Relaxed surfaces of ScErBi2 (P-3m1)

Miller indices refer to the conventional cell with roughly a = 4.3 Å, c = 7.0 Å. A slab's termination, or an adsorbate's site, needn't be the most stable one. Unless it was free, the lattice is the bulk crystal's, which may come from another functional.

A (10-10) slab (4 Bi, 2 Er and 2 Sc atoms), relaxed in RPBE:
8
Lattice="4.4001 0 0 0 7.3562 0 0 0 21.6311" pbc="T T F"
Bi 0 5.649 7.711
Er 2.2 3.845 9.004
Sc 2.2 7.2 9.1
Bi 0 1.783 9.92
Bi 2.2 5.573 11.711
Sc 0 0.157 12.531
Er 0 3.511 12.627
Bi 2.2 1.707 13.92

A (10-10) slab with N added as an adsorbate (8 Bi, 4 Er, 1 N and 4 Sc atoms), relaxed in RPBE with the first 8 atoms held:
17
Lattice="4.4001 7.3562 0 -4.4001 7.3562 0 0 0 21.6311" pbc="T T F"
Bi 0 5.649 6.461
Bi 0 13.005 6.461
Er -2.2 3.845 7.754
Er 2.2 3.845 7.754
Sc -2.2 7.2 7.85
Sc 2.2 7.2 7.85
Bi 0 1.783 8.67
Bi 0 9.139 8.67
Bi -2.157 5.537 10.457
Bi 2.157 5.537 10.457
Sc 0 0.061 11.215
Sc 0 7.477 11.241
Er 0 10.894 11.322
Er 0 3.447 11.499
N 0 1.565 12.421
Bi -1.95 9.032 13.102
Bi 1.95 9.032 13.102

A (10-10) slab with N added as an adsorbate (8 Bi, 4 Er, 1 N and 4 Sc atoms), relaxed in RPBE with the first 8 atoms held:
17
Lattice="4.4001 7.3562 0 -4.4001 7.3562 0 0 0 21.6311" pbc="T T F"
Bi 0 5.649 6.461
Bi 0 13.005 6.461
Er -2.2 3.845 7.754
Er 2.2 3.845 7.754
Sc -2.2 7.2 7.85
Sc 2.2 7.2 7.85
Bi 0 1.783 8.67
Bi 0 9.139 8.67
Bi 2.2 5.466 10.284
Bi -2.2 5.525 10.601
Sc 0.231 7.398 11.15
Sc 4.169 7.398 11.15
Er 0.29 3.395 11.69
Er -0.289 10.752 11.69
N -2.2 10.559 12.6
Bi 2.2 8.982 12.727
Bi -2.2 8.31 12.815

A (10-10) slab (8 Bi, 4 Er and 4 Sc atoms), relaxed in RPBE with the first 8 atoms held:
16
Lattice="4.4001 7.3562 0 -4.4001 7.3562 0 0 0 21.6311" pbc="T T F"
Bi 0 5.649 6.461
Bi 0 13.005 6.461
Er -2.2 3.845 7.754
Er 2.2 3.845 7.754
Sc -2.2 7.2 7.85
Sc 2.2 7.2 7.85
Bi 0 1.783 8.67
Bi 0 9.139 8.67
Bi -2.2 5.571 10.456
Bi 2.2 5.571 10.456
Sc 0 0.156 11.278
Sc 0 7.512 11.279
Er 0 3.512 11.377
Er 0 10.868 11.377
Bi -2.2 9.062 12.666
Bi 2.2 9.062 12.666
